Relaxed structures: P-6m2 LiPd(10-11) on Fd-3m MgAl2O4(111)

4 cells of LiPd(10-11) on 2 of MgAl2O4(111), with [1-210] along [1-10]; the film is strained by +3.5% and +3.3% in the plane and −3.8% along its normal. The learned potential PET-MAD placed the film on the substrate, for up to three pairs of terminations. DFT then relaxed up to 6 Å on each side of the interface, with the rest of the substrate held and the rest of the film rigid, and the same atoms of each slab alone.

The interface (32 Al, 24 Li, 16 Mg, 64 O and 24 Pd atoms), relaxed in r2SCAN+rVV10:
160
Lattice="-2.8502 4.9368 0 -8.5507 -4.9368 0 0 0 43.2" pbc="T T F"
Al -5.713 3.282 6.726
Mg -5.799 -3.348 7.105
Mg -2.748 1.707 7.179
O -4.177 -2.411 7.527
O -2.879 -0.136 7.508
O -4.407 2.514 7.514
O -7.181 -2.414 7.806
O -8.531 -0.075 7.809
O -5.688 0.008 7.842
O -2.866 4.926 7.835
O -9.865 -2.407 7.851
Al -8.509 -3.26 8.706
Al -9.927 -0.804 8.706
Al -7.168 -0.848 8.676
Al -4.369 -0.79 8.813
Al -1.313 -0.759 8.839
Al -5.72 1.55 8.815
O -2.849 -1.643 9.601
O -8.523 -1.63 9.784
O -7.317 -4.224 9.933
O -5.647 -1.461 9.946
O -1.308 0.702 9.94
O -6.938 0.78 9.948
O -4.382 0.762 9.884
O -2.896 3.453 9.941
Mg -5.743 -3.316 10.514
Mg -2.808 1.669 10.564
Al -8.542 -4.932 11.116
Al -5.72 -0.011 11.136
Mg -2.849 -1.645 11.629
Mg -8.552 -1.647 11.677
O -8.551 -3.468 12.358
O -10.129 -0.734 12.358
O -6.972 -0.734 12.358
O -4.429 -0.734 12.358
O -1.272 -0.734 12.358
O -5.7 1.469 12.358
O -5.7 -3.291 12.483
O -2.85 1.646 12.483
Al -7.126 -4.114 13.459
Al -5.7 -1.646 13.459
Al -7.126 0.823 13.459
Al -4.275 0.823 13.459
Al -1.425 0.823 13.459
Al -2.85 3.291 13.459
O -5.7 0 14.435
O 0 0 14.435
O -6.972 -2.557 14.56
O -4.429 -2.557 14.56
O -8.551 0.177 14.56
O -2.85 0.177 14.56
O -4.122 2.38 14.56
O -1.578 2.38 14.56
Mg -8.551 -1.646 15.205
Mg -2.85 -1.646 15.205
Al -5.7 -3.291 15.786
Al -2.85 1.646 15.786
Mg -5.7 0 16.368
Mg 0 0 16.368
O -6.972 -4.026 17.013
O -5.701 -1.823 17.013
O -7.279 0.911 17.013
O -4.122 0.911 17.013
O -1.578 0.911 17.013
O -2.85 3.114 17.013
O -8.551 -1.646 17.138
O -2.85 -1.646 17.138
Al -7.126 -2.468 18.114
Al -4.275 -2.468 18.114
Al -8.551 0 18.114
Al -2.85 0 18.114
Al -4.275 2.468 18.114
Al -1.425 2.468 18.114
O -5.7 -3.291 19.09
O -2.85 1.646 19.09
O -8.551 -3.114 19.215
O -9.823 -0.911 19.215
O -7.279 -0.911 19.215
O -4.122 -0.911 19.215
O -1.578 -0.911 19.215
O -5.7 1.822 19.215
Mg -8.544 -4.933 19.836
Mg -5.701 0 19.853
Al -8.565 -1.656 20.424
Al -2.851 -1.641 20.416
Mg -8.583 1.624 21.008
Mg -2.835 1.663 21.038
O -7.268 -2.362 21.645
O -8.536 -0.184 21.637
O -9.795 -2.375 21.656
O -4.15 -2.38 21.655
O -2.882 -0.184 21.696
O -4.464 2.543 21.696
O -11.378 -0.002 21.76
O -5.649 0.045 21.838
Al -4.283 -0.865 22.73
Al -7.182 -0.845 22.706
Al -5.757 1.685 22.738
Al -8.526 -3.306 22.789
Al -9.977 -0.817 22.789
Al -4.239 4.132 22.762
O -2.913 -1.654 23.819
O -8.537 -1.643 23.77
O -5.723 -1.459 23.822
O -1.296 0.728 23.757
O -10.052 0.763 23.812
O -7.027 0.759 23.795
O -2.876 3.399 23.763
O -4.457 0.759 24.255
Mg -2.646 1.716 24.507
Mg -5.727 -3.262 24.59
Li -11.388 -0.02 24.89
Al -5.976 -0.079 25.007
Li -3.454 -0.618 25.334
Li -4.905 2.436 25.273
Li -8.598 -1.601 25.594
Pd -6.068 -1.674 26.948
Pd -7.476 0.754 26.944
Pd -1.379 -0.565 27.009
Pd -2.711 1.942 27.065
Li -5.119 0.519 27.846
Li -8.947 -3.358 28.047
Li -3.773 -2.004 27.969
Li -10.386 -0.82 28.004
Pd -6.486 -3.564 28.779
Pd -7.961 -1.124 28.785
Pd -2.921 0.158 29.009
Pd -4.356 2.645 29.003
Li -5.797 -1.497 30.132
Li -7.215 0.953 30.137
Li -0.8 -0.261 30.281
Li -2.209 2.223 30.25
Pd -8.245 -2.931 30.764
Pd -9.679 -0.447 30.764
Pd -4.731 0.766 30.841
Pd -3.315 -1.71 30.855
Li -6.285 -3.431 32.355
Li -7.71 -0.963 32.355
Li -2.723 0.271 32.355
Li -4.148 2.74 32.355
Pd -5.088 -1.09 32.727
Pd -0.1 0.144 32.727
Pd -6.513 1.378 32.727
Pd -1.525 2.612 32.727
Li -8.136 -2.852 34.369
Li -3.148 -1.617 34.369
Li -9.561 -0.383 34.369
Li -4.573 0.851 34.369
Pd -5.454 -2.946 34.696
Pd -6.879 -0.478 34.696
Pd -1.891 0.756 34.696
Pd -3.316 3.225 34.696
Li -8.549 -4.736 36.529
Li -9.974 -2.268 36.529
Li -4.987 -1.034 36.529
Li -6.412 1.435 36.529
Pd -7.286 -2.36 36.609
Pd -2.298 -1.126 36.609
Pd -8.711 0.109 36.609
Pd -3.723 1.343 36.609

The strained slab of P-6m2 LiPd(10-11) alone (24 Li and 24 Pd atoms), relaxed in r2SCAN+rVV10:
48
Lattice="-2.8502 4.9368 0 -8.5507 -4.9368 0 0 0 24" pbc="T T F"
Li -7.22 -3.956 6.791
Li -8.647 -1.488 6.791
Li -3.66 -0.252 6.791
Li -5.084 2.217 6.791
Pd -6.023 -1.616 7.442
Pd -1.035 -0.381 7.442
Pd -7.448 0.853 7.442
Pd -2.46 2.087 7.442
Li -9.037 -3.356 8.913
Li -4.049 -2.122 8.914
Li -10.462 -0.887 8.913
Li -5.474 0.347 8.914
Pd -6.475 -3.522 9.319
Pd -7.9 -1.054 9.319
Pd -2.912 0.18 9.319
Pd -4.338 2.649 9.319
Li -5.909 -1.55 10.867
Li -0.92 -0.316 10.867
Li -7.333 0.918 10.867
Li -2.345 2.152 10.866
Pd -8.276 -2.918 11.313
Pd -3.289 -1.683 11.313
Pd -9.701 -0.449 11.313
Pd -4.713 0.785 11.313
Li -6.304 -3.428 12.889
Li -7.729 -0.96 12.889
Li -2.741 0.274 12.889
Li -4.167 2.743 12.889
Pd -5.107 -1.087 13.261
Pd -0.119 0.147 13.261
Pd -6.532 1.382 13.261
Pd -1.544 2.616 13.261
Li -8.155 -2.848 14.903
Li -3.167 -1.614 14.903
Li -9.58 -0.38 14.903
Li -4.592 0.854 14.903
Pd -5.473 -2.943 15.23
Pd -6.898 -0.474 15.23
Pd -1.91 0.76 15.23
Pd -3.335 3.228 15.23
Li -8.568 -4.733 17.064
Pd -7.305 -2.356 17.143
Li -9.993 -2.264 17.064
Pd -2.317 -1.122 17.143
Li -5.005 -1.03 17.064
Pd -8.73 0.112 17.143
Pd -3.742 1.346 17.143
Li -6.431 1.438 17.064
